Relaxed structures: R-3c LaAlO3(01-12) on Pbcn Rh2O3(100)

1 cell of LaAlO3(01-12) on 1 of Rh2O3(100), with [01-1-1] along [010]; the film is strained by +0.6% and −3.0% in the plane and +1.1% along its normal. The learned potential PET-MAD placed the film on the substrate, for up to three pairs of terminations. DFT then relaxed up to 6 Å on each side of the interface, with the rest of the substrate held and the rest of the film rigid, and the same atoms of each slab alone.

The interface (10 Al, 10 La, 72 O and 28 Rh atoms), relaxed in r2SCAN+rVV10:
120
Lattice="5.1769 0 0 0 5.3801 0 0 0 60.48" pbc="T T F"
O 0.542 2.039 7.934
O 4.633 4.729 7.929
Rh 1.216 0.198 8.266
Rh 3.956 2.888 8.265
O 2.855 1.347 8.932
O 2.316 4.039 8.934
Rh 1.309 2.517 9.753
Rh 3.863 5.207 9.751
O 0.551 0.578 10.108
O 4.617 3.267 10.109
O 3.131 0.615 11.533
O 2.042 3.305 11.534
Rh 3.873 2.517 11.863
Rh 1.302 5.207 11.863
O 0.26 1.342 12.633
O 4.917 4.032 12.635
Rh 3.881 0.164 13.407
Rh 1.295 2.854 13.407
O 3.137 2.079 13.731
O 2.039 4.769 13.731
O 0.549 2.079 15.159
O 4.628 4.769 15.159
Rh 1.293 0.164 15.482
Rh 3.884 2.854 15.482
O 2.85 1.345 16.256
O 2.327 4.035 16.256
Rh 1.293 2.526 17.029
Rh 3.884 5.216 17.029
O 0.549 0.611 17.352
O 4.628 3.301 17.352
O 3.137 0.611 18.781
O 2.039 3.301 18.781
Rh 3.881 2.526 19.104
Rh 1.295 5.216 19.104
O 0.262 1.345 19.878
O 4.915 4.035 19.878
Rh 3.881 0.164 20.651
Rh 1.295 2.854 20.651
O 3.137 2.079 20.974
O 2.039 4.769 20.974
O 0.549 2.079 22.403
O 4.628 4.769 22.403
Rh 1.293 0.164 22.726
Rh 3.884 2.854 22.726
O 2.85 1.345 23.499
O 2.327 4.035 23.499
Rh 1.293 2.526 24.273
Rh 3.884 5.216 24.273
O 0.549 0.611 24.596
O 4.628 3.301 24.596
O 3.137 0.611 26.024
O 2.039 3.301 26.024
Rh 3.881 2.526 26.348
Rh 1.295 5.216 26.348
O 0.261 1.35 27.116
O 4.911 4.041 27.114
Rh 3.873 0.176 27.89
Rh 1.289 2.858 27.885
O 3.122 2.074 28.226
O 2.044 4.772 28.226
O 0.55 2.116 29.618
O 4.623 4.798 29.605
Rh 1.298 0.191 29.974
Rh 3.877 2.849 30.003
O 2.853 1.335 30.806
O 2.318 4.043 30.822
Rh 1.246 2.493 31.53
Rh 3.952 5.175 31.472
O 0.526 0.665 31.811
O 4.666 3.355 31.823
O 1.88 2.617 33.408
La 1.714 4.945 33.661
O 0.453 0.908 35.216
O 3.021 0.892 35.239
Al 1.749 2.312 35.232
O 0.449 3.74 35.411
O 3.037 3.725 35.488
Al 4.327 5.039 35.542
O 1.72 2.195 37.209
La 4.335 2.35 37.174
La 1.748 5.031 37.301
O 4.346 5.179 37.323
O 3.101 3.61 39.061
O 0.511 3.749 39.09
Al 1.737 2.336 39.163
Al 4.329 5.033 39.196
O 2.966 0.93 39.26
O 0.379 1.064 39.267
La 4.325 2.341 41.085
O 1.739 2.462 41.086
O 4.32 4.913 41.086
La 1.735 5.034 41.087
O 0.508 0.926 42.904
O 3.095 1.067 42.911
Al 1.731 2.343 42.996
Al 4.319 5.032 42.996
O 0.368 3.62 43.08
O 2.958 3.754 43.087
O 1.722 2.223 44.906
La 4.313 2.344 44.907
La 1.726 5.031 44.905
O 4.318 5.152 44.906
O 3.087 3.616 46.724
O 0.496 3.757 46.731
Al 1.721 2.342 46.815
Al 4.309 5.033 46.816
O 2.947 0.93 46.9
O 0.359 1.064 46.906
O 4.304 4.879 48.658
La 1.712 5.027 48.687
La 4.301 2.326 48.806
O 1.724 2.483 48.777
Al 4.303 5.004 50.432
O 0.441 0.916 50.533
O 3.033 0.957 50.543
Al 1.716 2.416 50.795
O 0.409 3.768 50.767
O 2.973 3.815 50.767
La 1.716 5.283 52.31
O 1.716 2.013 52.59

The strained slab of R-3c LaAlO3(01-12) alone (10 Al, 10 La and 30 O atoms), relaxed in r2SCAN+rVV10:
50
Lattice="5.1769 0 0 0 5.3801 0 0 0 33.6" pbc="T T F"
O 1.753 2.773 7.191
La 1.751 4.908 7.482
O 0.475 0.948 8.996
O 3.041 0.969 9.002
Al 1.747 2.358 8.978
O 0.44 3.803 9.253
O 3.037 3.821 9.265
Al 4.338 5.124 9.352
O 1.737 2.255 11.001
La 4.338 2.43 10.974
La 1.751 5.108 11.101
O 4.339 5.271 11.126
O 3.106 3.684 12.86
O 0.516 3.823 12.882
Al 1.743 2.409 12.957
Al 4.332 5.11 12.996
O 2.971 1.004 13.061
O 0.383 1.138 13.068
La 4.329 2.416 14.886
O 1.744 2.536 14.887
O 4.324 4.987 14.887
La 1.739 5.109 14.888
O 0.512 1.001 16.705
O 3.099 1.141 16.712
Al 1.735 2.417 16.797
Al 4.324 5.107 16.796
O 0.372 3.694 16.881
O 2.962 3.829 16.887
O 1.726 2.297 18.706
La 4.318 2.418 18.707
La 1.731 5.106 18.705
O 4.322 5.226 18.706
O 3.091 3.691 20.525
O 0.501 3.832 20.531
Al 1.725 2.417 20.616
Al 4.314 5.107 20.616
O 2.951 1.004 20.701
O 0.363 1.138 20.707
O 4.308 4.953 22.459
La 1.716 5.101 22.488
La 4.306 2.401 22.607
O 1.729 2.558 22.578
Al 4.307 5.079 24.233
O 0.445 0.991 24.334
O 3.037 1.032 24.343
Al 1.72 2.491 24.596
O 0.414 3.842 24.567
O 2.977 3.89 24.568
La 1.72 5.358 26.111
O 1.72 2.087 26.39
